Relaxed crystal structures

Rh6Al19 (C2/m), relaxed in r2SCAN:
{"group": "C2/m", "cell": {"a": 15.565, "b": 8.348, "c": 12.715, "beta": 108.46}, "sites": [["Rh", "4i", 0.0829, 0, 0.3811], ["Rh", "4i", 0.0924, 0, 0.9853], ["Rh", "4i", 0.3941, 0, 0.6316], ["Rh", "4i", 0.398, 0, 0.9807], ["Rh", "8j", 0.1745, 0.2226, 0.7181], ["Al", "4g", 0, 0.2502, 0], ["Al", "4i", 0.0693, 0, 0.1752], ["Al", "4i", 0.0776, 0, 0.5807], ["Al", "4i", 0.0876, 0, 0.7851], ["Al", "4i", 0.2359, 0, 0.5202], ["Al", "4i", 0.2445, 0, 0.9792], ["Al", "4i", 0.2957, 0, 0.7669], ["Al", "4i", 0.3469, 0, 0.2914], ["Al", "4i", 0.4787, 0, 0.8316], ["Al", "8j", 0.0049, 0.2717, 0.6732], ["Al", "8j", 0.1298, 0.2797, 0.8919], ["Al", "8j", 0.1322, 0.2907, 0.5175], ["Al", "8j", 0.1803, 0.2231, 0.3342], ["Al", "8j", 0.1858, 0.2226, 0.1148]]}

Co6Ga19 (C2/m), relaxed in r2SCAN:
{"group": "C2/m", "cell": {"a": 15.041, "b": 8.166, "c": 12.414, "beta": 108.88}, "sites": [["Co", "4i", 0.0822, 0, 0.3738], ["Co", "4i", 0.0927, 0, 0.9882], ["Co", "4i", 0.3885, 0, 0.6292], ["Co", "4i", 0.3998, 0, 0.9867], ["Co", "8j", 0.1725, 0.2254, 0.7191], ["Ga", "4g", 0, 0.2498, 0], ["Ga", "4i", 0.0695, 0, 0.1737], ["Ga", "4i", 0.0808, 0, 0.5757], ["Ga", "4i", 0.0846, 0, 0.7818], ["Ga", "4i", 0.2356, 0, 0.5042], ["Ga", "4i", 0.2475, 0, 0.9925], ["Ga", "4i", 0.2887, 0, 0.7624], ["Ga", "4i", 0.3249, 0, 0.2745], ["Ga", "4i", 0.4727, 0, 0.8301], ["Ga", "8j", 0.0045, 0.2813, 0.6674], ["Ga", "8j", 0.1249, 0.2801, 0.8871], ["Ga", "8j", 0.1215, 0.31, 0.525], ["Ga", "8j", 0.1808, 0.2252, 0.336], ["Ga", "8j", 0.1853, 0.2265, 0.1164]]}

Ir6Al19 (C2/m), relaxed in r2SCAN:
{"group": "C2/m", "cell": {"a": 15.517, "b": 8.456, "c": 12.741, "beta": 108.66}, "sites": [["Ir", "4i", 0.0831, 0, 0.3825], ["Ir", "4i", 0.0925, 0, 0.9849], ["Ir", "4i", 0.396, 0, 0.6317], ["Ir", "4i", 0.3963, 0, 0.9791], ["Ir", "8j", 0.1712, 0.2287, 0.717], ["Al", "4g", 0, 0.2508, 0], ["Al", "4i", 0.0676, 0, 0.1755], ["Al", "4i", 0.0796, 0, 0.583], ["Al", "4i", 0.0933, 0, 0.7867], ["Al", "4i", 0.2386, 0, 0.5155], ["Al", "4i", 0.2465, 0, 0.9891], ["Al", "4i", 0.2899, 0, 0.7633], ["Al", "4i", 0.3739, 0, 0.3167], ["Al", "4i", 0.4763, 0, 0.833], ["Al", "8j", 0.0007, 0.2639, 0.6788], ["Al", "8j", 0.1298, 0.2771, 0.8933], ["Al", "8j", 0.1363, 0.2814, 0.5144], ["Al", "8j", 0.1823, 0.224, 0.333], ["Al", "8j", 0.1865, 0.2254, 0.1156]]}

Rh6Ga19 (C2/m), relaxed in r2SCAN:
{"group": "C2/m", "cell": {"a": 15.543, "b": 8.51, "c": 12.756, "beta": 108.64}, "sites": [["Rh", "4i", 0.0831, 0, 0.3722], ["Rh", "4i", 0.0944, 0, 0.989], ["Rh", "4i", 0.3909, 0, 0.6272], ["Rh", "4i", 0.3988, 0, 0.9857], ["Rh", "8j", 0.1738, 0.223, 0.7183], ["Ga", "4g", 0, 0.25, 0], ["Ga", "4i", 0.07, 0, 0.1742], ["Ga", "4i", 0.0824, 0, 0.5738], ["Ga", "4i", 0.0848, 0, 0.7815], ["Ga", "4i", 0.2409, 0, 0.4933], ["Ga", "4i", 0.254, 0, 1.016], ["Ga", "4i", 0.2942, 0, 0.7655], ["Ga", "4i", 0.3217, 0, 0.2693], ["Ga", "4i", 0.4765, 0, 0.8293], ["Ga", "8j", 0.0029, 0.2714, 0.6768], ["Ga", "8j", 0.1251, 0.2702, 0.8897], ["Ga", "8j", 0.1056, 0.3101, 0.5232], ["Ga", "8j", 0.1834, 0.231, 0.3416], ["Ga", "8j", 0.181, 0.2327, 0.1184]]}

Rh6Ga19 (C2/m), relaxed in revTPSS:
{"group": "C2/m", "cell": {"a": 15.415, "b": 8.5, "c": 12.674, "beta": 108.22}, "sites": [["Rh", "4i", 0.0819, 0, 0.3735], ["Rh", "4i", 0.0933, 0, 0.991], ["Rh", "4i", 0.3934, 0, 0.6269], ["Rh", "4i", 0.4001, 0, 0.9854], ["Rh", "8j", 0.1754, 0.2203, 0.7185], ["Ga", "4g", 0, 0.2501, 0], ["Ga", "4i", 0.0689, 0, 0.1758], ["Ga", "4i", 0.0798, 0, 0.5757], ["Ga", "4i", 0.0885, 0, 0.7853], ["Ga", "4i", 0.2375, 0, 0.5045], ["Ga", "4i", 0.2508, 0, 0.0046], ["Ga", "4i", 0.2961, 0, 0.7659], ["Ga", "4i", 0.3178, 0, 0.266], ["Ga", "4i", 0.4776, 0, 0.8288], ["Ga", "8j", 0.0034, 0.2698, 0.6802], ["Ga", "8j", 0.1273, 0.2737, 0.8907], ["Ga", "8j", 0.1044, 0.3133, 0.5245], ["Ga", "8j", 0.1847, 0.2293, 0.3469], ["Ga", "8j", 0.1812, 0.2311, 0.1181]]}
